Relaxed structures from a DFT study of randomly placed Si vacancies in NiSi2 (Fm-3m); 2.9 per 100 lattice sites, or 4% of the Si sites

They can include metastable forms, forms that only their symmetry keeps from distorting, and reference structures, such as a clean host or a free molecule. Many lattices were held, and may come from another functional. Learned potentials proposed many of the starting structures, and made any amorphous part.

A periodic cell (69 Ni and 132 Si atoms), relaxed in PBEsol with the lattice free:
201
Lattice="5.33 -7.9999 8.024 -10.7396 -8.0616 -2.6833 8.0431 -8.0353 -10.7665" pbc="T T T"
Si -1.362 -14.767 -12.071
Ni 2.665 -13.309 -10.87
Ni -0.046 -16.143 -10.799
Ni 5.371 -10.716 -10.762
Ni -2.702 -13.411 -10.737
Si 1.337 -12.143 -9.455
Si -1.337 -17.419 -9.419
Si 1.348 -17.353 -9.426
Si -4.021 -14.741 -9.429
Si -1.247 -14.742 -9.418
Si -1.347 -12.065 -9.417
Si 3.993 -12.142 -9.444
Si 4.023 -9.396 -9.41
Si 6.702 -9.38 -9.421
Ni -0.023 -18.786 -8.083
Ni -2.699 -16.08 -8.095
Ni -5.384 -13.42 -8.085
Ni -2.706 -10.703 -8.061
Ni 2.67 -10.717 -8.073
Ni 8.047 -10.722 -8.077
Ni 5.368 -8.041 -8.077
Ni 2.646 -16.148 -8.003
Ni 5.382 -13.357 -8.046
Ni -0.045 -13.34 -8.033
Si 6.664 -14.758 -6.754
Si -1.342 -14.735 -6.758
Si 1.331 -14.733 -6.808
Si 3.982 -14.729 -6.828
Si -6.725 -12.074 -6.769
Si 4.019 -6.688 -6.752
Si 1.35 -20.1 -6.741
Si -1.357 -17.436 -6.743
Si 1.291 -17.422 -6.741
Si 4.02 -17.422 -6.745
Si -4.034 -14.745 -6.747
Si -4.048 -12.058 -6.749
Si 1.33 -12.06 -6.717
Si 4.004 -12.073 -6.749
Si 6.698 -12.051 -6.728
Si 9.375 -12.056 -6.701
Si -1.356 -12.037 -6.708
Si -1.347 -9.395 -6.715
Si 1.336 -9.397 -6.725
Si 4.009 -9.375 -6.749
Si 6.709 -9.375 -6.738
Si -4.04 -9.345 -6.72
Ni 2.647 -18.753 -5.403
Ni -0.042 -16.084 -5.402
Ni 5.343 -16.062 -5.397
Ni -2.712 -13.401 -5.403
Ni 2.665 -13.379 -5.392
Ni 8.031 -13.399 -5.395
Ni -5.391 -10.728 -5.402
Ni -0.003 -10.71 -5.368
Ni 5.346 -10.704 -5.41
Ni -2.679 -8.076 -5.355
Ni 2.675 -8.04 -5.393
Si 6.629 -20.059 -4.198
Si 1.2 -20.074 -4.063
Si 3.962 -20.093 -4.071
Si -1.382 -17.506 -4.063
Si 1.303 -17.416 -4.068
Si 3.986 -17.401 -4.089
Si 6.674 -17.403 -4.067
Si 9.365 -17.362 -4.069
Si -1.385 -14.79 -4.063
Si -4.044 -14.734 -4.053
Si 1.305 -14.716 -4.092
Si 4.002 -14.714 -4.095
Si 6.688 -14.728 -4.064
Si 12.076 -14.699 -4.107
Si -6.722 -12.069 -4.062
Si 6.699 -12.044 -4.059
Si 4.029 -9.36 -4.052
Si 6.668 -9.332 -4.078
Si 1.33 -6.703 -4.051
Si 4.007 -6.684 -4.065
Si 9.373 -14.714 -4.044
Si -4.04 -12.062 -4.05
Si -1.348 -12.069 -4.037
Si 1.334 -12.062 -3.95
Si 3.993 -12.045 -4.048
Si 9.373 -12.037 -3.957
Si -9.405 -9.411 -4.034
Si -6.714 -9.366 -4.031
Si -4.046 -9.387 -4.035
Si -1.343 -9.398 -4.015
Si 1.336 -9.39 -4.022
Si -4.042 -6.693 -4.012
Si -1.369 -6.696 -4.039
Si 1.31 -4.02 -4.049
Ni 2.659 -16.048 -2.758
Ni -0.075 -13.446 -2.764
Ni 10.769 -13.42 -2.773
Ni 7.969 -10.642 -2.776
Ni 0.012 -18.68 -2.665
Ni 5.303 -18.725 -2.741
Ni -2.735 -16.083 -2.709
Ni 8.024 -16.053 -2.7
Ni -5.382 -13.397 -2.706
Ni 5.358 -13.383 -2.743
Ni -8.054 -10.751 -2.71
Ni -2.707 -10.742 -2.714
Ni 2.72 -10.669 -2.733
Ni -5.379 -8.068 -2.7
Ni -0.004 -8.022 -2.716
Ni 5.347 -7.992 -2.705
Ni -2.687 -5.37 -2.696
Ni 2.672 -5.351 -2.713
Si 1.292 -20.064 -1.391
Si -1.383 -17.411 -1.378
Si 3.973 -17.396 -1.405
Si 6.664 -17.429 -1.404
Si 1.31 -17.322 -1.379
Si -4.041 -14.732 -1.359
Si -1.373 -14.717 -1.379
Si 4.004 -14.715 -1.425
Si 6.677 -14.715 -1.38
Si 12.048 -14.694 -1.383
Si 1.308 -14.644 -1.375
Si 9.352 -14.582 -1.382
Si -6.715 -12.069 -1.351
Si -4.009 -12.058 -1.358
Si 3.96 -12.054 -1.363
Si 6.73 -12.024 -1.387
Si -9.397 -9.418 -1.35
Si -1.352 -9.39 -1.392
Si 3.99 -9.358 -1.367
Si 6.684 -9.373 -1.375
Si -1.372 -6.7 -1.351
Si 1.319 -6.719 -1.365
Si 4.005 -6.681 -1.357
Si -4.024 -4.02 -1.396
Si -1.373 -4.042 -1.353
Si 1.33 -4.034 -1.357
Si -1.266 -12.069 -1.315
Si 1.324 -9.466 -1.342
Si -6.717 -9.377 -1.346
Si -4.035 -9.38 -1.348
Si -6.712 -6.704 -1.27
Si -4.063 -6.691 -1.291
Ni 5.318 -16.082 -0.056
Ni -2.671 -8.064 -0.072
Ni -0.063 -16.054 -0.029
Ni 2.742 -13.475 -0.045
Ni -2.712 -13.398 -0.031
Ni 7.938 -13.402 0.007
Ni -5.374 -10.742 -0.036
Ni 5.333 -10.682 -0.037
Ni -0.102 -10.634 -0.013
Ni 2.665 -7.999 -0.014
Ni 0 -5.36 -0.014
Ni 0.001 -0.022 -0.004
Si 9.337 -12.008 1.179
Si -1.402 -17.382 1.29
Si -4.038 -14.705 1.309
Si -1.37 -14.693 1.342
Si 3.986 -14.73 1.325
Si 6.629 -14.718 1.306
Si 1.316 -14.638 1.299
Si -6.717 -12.023 1.32
Si -3.984 -12.02 1.326
Si 3.889 -12.027 1.288
Si 6.631 -12.029 1.295
Si -1.387 -9.358 1.348
Si 1.296 -9.428 1.31
Si 3.983 -9.37 1.316
Si 6.663 -9.354 1.297
Si -4.074 -9.262 1.313
Si -1.454 -6.697 1.326
Si 1.292 -6.72 1.336
Si 3.998 -6.67 1.317
Si -1.364 -4.046 1.345
Si 1.326 -4.017 1.328
Si -1.287 -12.02 1.421
Ni -5.373 -13.372 2.63
Ni -2.757 -10.652 2.624
Ni 7.99 -10.686 2.643
Ni -2.745 -16.073 2.656
Ni -0.036 -13.454 2.666
Ni 5.31 -13.362 2.657
Ni 2.679 -10.647 2.681
Ni -0.026 -8.009 2.671
Ni 5.344 -7.998 2.657
Ni 2.658 -5.339 2.669
Si 1.196 -12.004 3.91
Si -4.056 -14.711 4.005
Si -1.399 -14.633 4.04
Si -3.959 -12.034 3.999
Si 3.919 -12.035 3.97
Si -1.375 -9.439 3.993
Si 1.302 -9.37 3.986
Si 6.661 -9.351 3.998
Si 3.992 -9.336 3.99
Si 1.306 -6.682 4.005
Si 4.012 -6.659 4.01
Ni 5.305 -10.697 5.337
Ni 2.666 -7.997 5.335
Ni -2.792 -13.429 5.386
Ni 0.007 -10.622 5.391
Si 3.98 -9.347 6.681

A periodic cell (69 Ni and 132 Si atoms), relaxed in PBEsol with the lattice free:
201
Lattice="8.024 8.0119 -5.3373 -10.7438 8.0438 -2.6884 0.01 8.046 13.4091" pbc="T T T"
Si -1.396 14.735 -6.763
Si -4.061 14.714 -6.697
Ni 7.96 8.039 -5.308
Ni -0.036 10.686 -5.331
Ni -2.731 13.379 -5.347
Si 4.021 6.671 -4
Si 1.306 9.34 -4.008
Si -4.064 9.364 -4.011
Si -1.38 9.355 -3.997
Si 4.005 9.355 -4.014
Si 6.682 9.374 -4.014
Si -4.169 12.045 -4.015
Si -1.41 12.041 -4.03
Si 1.315 12.034 -4.039
Si 3.979 12.027 -4.013
Si -4.062 14.73 -4.021
Si -1.375 14.708 -4.048
Si 1.335 14.719 -4.005
Ni 2.632 5.396 -2.721
Ni -5.372 8.034 -2.654
Ni -0.047 8.015 -2.652
Ni 5.347 8.04 -2.661
Ni -2.717 10.712 -2.675
Ni 2.644 10.678 -2.676
Ni -0.033 13.365 -2.702
Ni -2.686 16.073 -2.686
Ni -8.11 10.656 -2.622
Ni -5.34 13.458 -2.619
Si -6.734 6.688 -1.363
Si -6.722 9.379 -1.352
Si -6.733 12.057 -1.445
Si -1.324 14.72 -1.358
Si -4.035 4.005 -1.347
Si -1.315 4.007 -1.34
Si 1.455 3.989 -1.322
Si 4.009 6.593 -1.327
Si -4.038 6.701 -1.306
Si -1.366 6.678 -1.279
Si 1.339 6.666 -1.328
Si -9.433 9.343 -1.346
Si -4.051 9.372 -1.333
Si -1.375 9.373 -1.33
Si 1.313 9.352 -1.326
Si 4.002 9.365 -1.329
Si 6.679 9.384 -1.323
Si -1.362 12.044 -1.346
Si -4.05 12.067 -1.35
Si 1.335 12.055 -1.345
Si 4.01 12.108 -1.325
Si 1.405 14.707 -1.341
Si -4.02 14.754 -1.315
Si -4.056 17.398 -1.342
Si -1.356 17.405 -1.329
Ni -2.678 2.68 -0.007
Ni -5.373 5.359 -0.007
Ni 0.006 5.354 0.009
Ni -8.054 8.042 0.006
Ni 2.667 8.032 0.01
Ni -2.7 8.05 0.005
Ni -5.374 10.73 -0.008
Ni -0.025 10.711 -0.002
Ni 5.334 10.677 0.029
Ni -2.673 13.401 0.012
Ni -5.392 16.076 0.035
Ni -0.02 16.053 -0.007
Ni -2.725 18.726 0
Ni 2.618 13.333 0.053
Si -1.318 4.007 1.335
Si 1.344 4.008 1.336
Si 4.005 6.687 1.35
Si -9.38 9.403 1.322
Si -6.724 9.396 1.322
Si 1.335 9.388 1.347
Si -4.033 12.048 1.339
Si -9.43 12.08 1.342
Si -6.729 12.058 1.297
Si 4.007 12.055 1.345
Si -6.768 14.726 1.346
Si -4.045 14.725 1.347
Si 1.349 14.733 1.344
Si 4.015 14.724 1.283
Si -1.365 17.392 1.333
Si -4.019 6.692 1.428
Si -1.357 6.699 1.435
Si 1.314 6.69 1.365
Si -4.031 9.378 1.351
Si -1.359 9.357 1.372
Si 4.002 9.36 1.365
Si 1.317 12.028 1.373
Si 6.67 12.049 1.355
Si -1.345 12.051 1.358
Si -1.339 14.734 1.36
Si -4.049 17.424 1.365
Si 1.33 17.398 1.362
Si -1.355 20.082 1.368
Ni -2.686 5.27 2.598
Ni -5.402 8.087 2.633
Ni -0.05 18.689 2.641
Ni -2.736 21.371 2.64
Ni 0.002 2.677 2.699
Ni 2.668 5.353 2.688
Ni 0.027 8.083 2.664
Ni -8.049 10.742 2.676
Ni -2.69 10.728 2.681
Ni 2.678 10.706 2.72
Ni -5.394 13.379 2.672
Ni -0.009 13.393 2.713
Ni 5.336 13.366 2.701
Ni -2.704 16.07 2.695
Ni 2.651 16.061 2.71
Si -1.357 4.114 4.03
Si 1.247 6.698 4.043
Si -4.015 9.288 4.039
Si -6.684 9.381 4.009
Si -4.04 12.022 4.021
Si -1.35 12.016 4.039
Si -9.382 12.068 4.038
Si -6.722 12.058 4.049
Si 1.335 12.059 4.047
Si 6.685 12.063 4.017
Si -6.729 14.729 4.025
Si -4.047 14.719 4.015
Si -1.348 14.744 4.032
Si 4.028 14.74 4.002
Si 1.336 14.761 4.045
Si 6.709 14.777 4.027
Si -6.733 17.42 4.037
Si -4.03 17.428 4.032
Si -1.331 17.453 4.033
Si 1.357 17.508 4.037
Si -3.988 20.11 4.045
Si -1.251 20.182 4.008
Si -1.357 9.307 4.071
Si 1.311 9.357 4.054
Si 4.013 9.378 4.056
Si 4.019 12.058 4.051
Ni -2.695 13.39 5.336
Ni -5.377 16.07 5.338
Ni 0.03 5.322 5.419
Ni 2.683 8.031 5.383
Ni -5.386 10.733 5.354
Ni 0.002 10.729 5.378
Ni 5.362 10.725 5.398
Ni -8.037 13.397 5.366
Ni 2.675 13.395 5.384
Ni 5.325 15.988 5.403
Ni -0.02 16.072 5.381
Ni -2.692 18.738 5.378
Ni 2.713 18.689 5.439
Ni -2.68 8.137 5.472
Ni -0.031 21.429 5.454
Si 1.332 20.072 6.64
Si -1.342 6.726 6.653
Si 1.34 6.677 6.732
Si -4.046 9.41 6.732
Si 1.319 9.373 6.733
Si -1.36 12.045 6.719
Si -4.072 12.081 6.709
Si 1.329 12.05 6.73
Si -6.739 14.747 6.733
Si -4.023 14.749 6.692
Si -1.361 14.72 6.706
Si 1.335 14.733 6.72
Si 4.041 14.707 6.735
Si 6.789 14.714 6.695
Si -6.739 17.432 6.699
Si -4.026 17.385 6.697
Si -1.353 17.416 6.714
Si 1.33 17.415 6.712
Si 4.058 17.371 6.712
Si -4.046 20.081 6.721
Si -1.355 20.098 6.699
Si -1.325 9.388 6.839
Si -6.7 12.081 6.805
Si 4.026 12.06 6.755
Si -9.396 14.76 6.787
Ni 0.057 8.001 8.031
Ni 2.676 10.721 8.046
Ni -2.738 10.788 8.017
Ni -0.023 13.393 8.044
Ni -5.333 13.476 8.012
Ni -8.022 16.129 8.01
Ni -5.336 18.685 8.008
Ni 5.363 13.368 8.075
Ni -2.678 16.055 8.067
Ni 2.671 16.058 8.066
Si -3.935 9.39 9.39
Si 1.256 9.367 9.428
Si -1.379 11.968 9.416
Si 1.33 12.044 9.407
Si -4.114 12.075 9.398
Si -6.805 14.7 9.381
Si -4.076 14.725 9.418
Si -1.361 14.69 9.412
Si 1.302 14.73 9.394
Si -6.737 17.448 9.396
Si 4.016 12.033 9.506
Ni 0.043 10.773 10.779
Ni -2.688 13.41 10.764
Si -1.318 9.359 11.958
Si 1.342 9.308 12.067

A periodic cell (69 Ni and 132 Si atoms), relaxed in PBEsol with the lattice free:
201
Lattice="-2.6604 -13.42 -0.0071 -10.7021 2.6918 -8.0584 5.3253 -2.692 -13.3963" pbc="T T T"
Si -6.7 -12.056 -20.132
Si -6.693 -6.817 -20.12
Si -6.703 -4.05 -20.132
Si -4.039 -1.313 -20.124
Ni -5.343 -13.454 -18.766
Ni -8.032 -10.824 -18.792
Ni -5.382 -2.669 -18.784
Ni -5.312 -7.994 -18.727
Ni -2.682 -5.32 -18.749
Si -6.708 -12.06 -17.462
Si -6.808 -9.364 -17.547
Si -4.076 -9.4 -17.491
Si -6.746 -1.309 -17.451
Si -4.035 -12.079 -17.446
Si -9.385 -12.021 -17.445
Si -6.713 -6.723 -17.442
Si -4.02 -6.69 -17.421
Si -1.369 -6.7 -17.419
Si -6.712 -4.021 -17.443
Si -4.031 -3.997 -17.425
Si -1.305 -4.011 -17.41
Si -1.342 -1.351 -17.425
Si -4.035 -1.348 -17.432
Ni -2.693 -13.412 -16.089
Ni -0.022 -10.767 -16.075
Ni -5.359 -10.738 -16.111
Ni -2.694 -8.067 -16.088
Ni -0.027 -5.367 -16.075
Ni -5.363 -5.336 -16.084
Ni -8.041 -2.67 -16.109
Ni -2.677 -2.684 -16.071
Ni -5.37 -0.025 -16.099
Ni -7.999 -7.993 -16.047
Si -9.379 -12.069 -14.789
Si -6.697 -12.081 -14.792
Si -4.022 -12.06 -14.763
Si -9.389 -9.356 -14.838
Si -6.716 -9.389 -14.819
Si -4.034 -9.41 -14.771
Si 1.316 -9.393 -14.759
Si -4.034 -6.701 -14.759
Si -6.721 -4.006 -14.755
Si -6.719 -1.341 -14.761
Si -1.351 -14.744 -14.721
Si -1.334 -12.097 -14.728
Si 1.38 -12.085 -14.692
Si -1.349 -9.404 -14.742
Si -9.457 -6.7 -14.737
Si -6.721 -6.686 -14.744
Si -1.364 -6.707 -14.74
Si 1.319 -6.705 -14.746
Si -4.027 -4.015 -14.732
Si -1.351 -4.029 -14.705
Si 1.333 -4.032 -14.742
Si -4.034 -1.337 -14.748
Si -1.342 -1.345 -14.729
Ni -8.023 -10.762 -13.451
Ni -5.347 -13.411 -13.427
Ni -0.003 -13.42 -13.395
Ni -2.681 -10.742 -13.405
Ni 2.623 -10.68 -13.449
Ni -5.35 -8.054 -13.434
Ni -0.03 -8.052 -13.416
Ni -2.699 -5.367 -13.402
Ni 2.664 -5.387 -13.41
Ni -8.029 -5.342 -13.411
Ni -5.375 -2.677 -13.409
Ni -0.021 -2.696 -13.39
Ni -8.028 -0.007 -13.411
Si 1.344 -14.761 -12.068
Si -9.396 -12.065 -12.097
Si -6.694 -12.076 -12.089
Si -3.991 -12.1 -12.065
Si -9.348 -9.401 -12.104
Si -6.68 -9.425 -12.12
Si -4.017 -9.393 -12.072
Si -6.706 -6.703 -12.076
Si -4.031 -6.708 -12.059
Si 1.344 -6.749 -12.074
Si -9.382 -4.019 -12.077
Si -6.698 -4.036 -12.06
Si 1.313 -4.047 -12.055
Si 3.983 -4.039 -12.097
Si -9.375 -1.353 -12.09
Si 1.33 -1.356 -12.053
Si -6.703 -1.331 -12.067
Si -4.046 -1.317 -12.074
Si -1.282 -12.069 -12.037
Si 1.433 -12.057 -11.963
Si -1.36 -9.381 -12.038
Si 1.339 -9.409 -12.05
Si -9.382 -6.699 -11.991
Si -1.361 -6.71 -12.048
Si -4.021 -4.019 -12.049
Si -1.35 -1.349 -12.043
Si -1.356 -4.031 -11.945
Ni -10.702 -10.742 -10.76
Ni -0.046 -10.674 -10.754
Ni -7.968 -8.108 -10.8
Ni 0.028 -5.435 -10.775
Ni -10.751 -5.292 -10.792
Ni -2.74 -2.625 -10.764
Ni -2.655 -13.435 -10.742
Ni -5.341 -10.759 -10.747
Ni 2.688 -8.059 -10.728
Ni -2.711 -8.049 -10.729
Ni -5.357 -5.373 -10.732
Ni -8.012 -2.693 -10.734
Ni 2.648 -2.709 -10.737
Ni -5.379 0.032 -10.725
Si -6.663 -12.086 -9.39
Si -3.979 -12.128 -9.404
Si -1.25 -12.06 -9.375
Si -9.363 -12.028 -9.403
Si 1.321 -9.476 -9.359
Si -12.028 -9.377 -9.411
Si -6.687 -9.393 -9.406
Si -4.015 -9.401 -9.377
Si -9.352 -9.326 -9.428
Si -6.797 -6.715 -9.39
Si -4.054 -6.718 -9.38
Si -1.352 -6.654 -9.366
Si 1.331 -6.723 -9.399
Si -9.364 -4.125 -9.396
Si -6.666 -4.039 -9.391
Si -3.924 -4.038 -9.378
Si 1.21 -4.04 -9.385
Si -9.342 -1.383 -9.388
Si -1.338 -1.443 -9.35
Si -6.696 -1.336 -9.393
Si -4.012 -1.335 -9.384
Si 1.326 -1.347 -9.372
Si -9.374 1.332 -9.424
Si -1.334 -9.368 -9.305
Si -11.94 -6.685 -9.346
Ni -2.721 -10.767 -8.111
Ni -8.001 -10.745 -8.054
Ni -10.703 -8.13 -8.074
Ni 0.036 -8.016 -8.08
Ni -10.689 -2.679 -8.05
Ni -5.36 -2.665 -8.059
Ni -2.669 -0.003 -8.05
Ni -0.028 -13.455 -8.019
Ni -5.378 -8.065 -8.048
Ni -2.748 -5.448 -8.004
Ni -7.971 -5.302 -8.006
Ni 0.036 -2.643 -7.993
Ni -8.02 0.016 -8.046
Si -9.464 -6.686 -6.823
Si -1.352 -4.062 -6.812
Si -6.647 -12.08 -6.715
Si -3.983 -12.074 -6.708
Si -1.305 -11.955 -6.737
Si -9.364 -9.368 -6.742
Si -6.664 -9.402 -6.71
Si -3.912 -9.394 -6.708
Si -4.046 -6.755 -6.68
Si -1.355 -6.798 -6.707
Si -6.74 -6.714 -6.726
Si 1.309 -6.724 -6.709
Si -4.035 -4.06 -6.735
Si -9.358 -4.022 -6.714
Si -6.676 -3.999 -6.692
Si 1.31 -4.017 -6.71
Si -3.982 -1.353 -6.708
Si -9.362 -1.333 -6.72
Si -6.666 -1.32 -6.708
Si 1.318 -1.312 -6.658
Si -6.667 1.342 -6.706
Si -1.328 -1.352 -6.612
Ni -2.623 -13.349 -5.399
Ni -5.341 -10.734 -5.371
Ni -8.023 -8.065 -5.375
Ni 0 -5.365 -5.382
Ni -2.722 -2.748 -5.43
Ni -5.318 0.003 -5.365
Ni 0.042 -10.76 -5.306
Ni -2.729 -8.023 -5.295
Ni -5.388 -5.377 -5.342
Si -1.357 -6.666 -4.052
Si -1.33 -3.94 -4.075
Si -6.65 -12.081 -4.023
Si -3.987 -12.146 -4.018
Si -1.336 -12.052 -4.023
Si -6.674 -9.395 -4.041
Si -3.989 -9.441 -4.013
Si -1.327 -9.387 -4.047
Si -6.705 -6.736 -4.027
Si -4.026 -6.694 -4.001
Si -4.005 -4.01 -4.04
Si -3.886 -1.348 -4.028
Si 1.228 -1.34 -4.032
Ni -2.675 -10.736 -2.661
Ni -2.682 -5.333 -2.687
Ni 0.058 -2.759 -2.653
Ni -2.717 0.053 -2.628
Si -1.326 -1.36 -1.463
Si -1.318 -4.031 -1.361
Si -3.99 -12.082 -1.343
Si -1.325 -6.711 -1.345
Ni -0.009 -0.035 -0.025
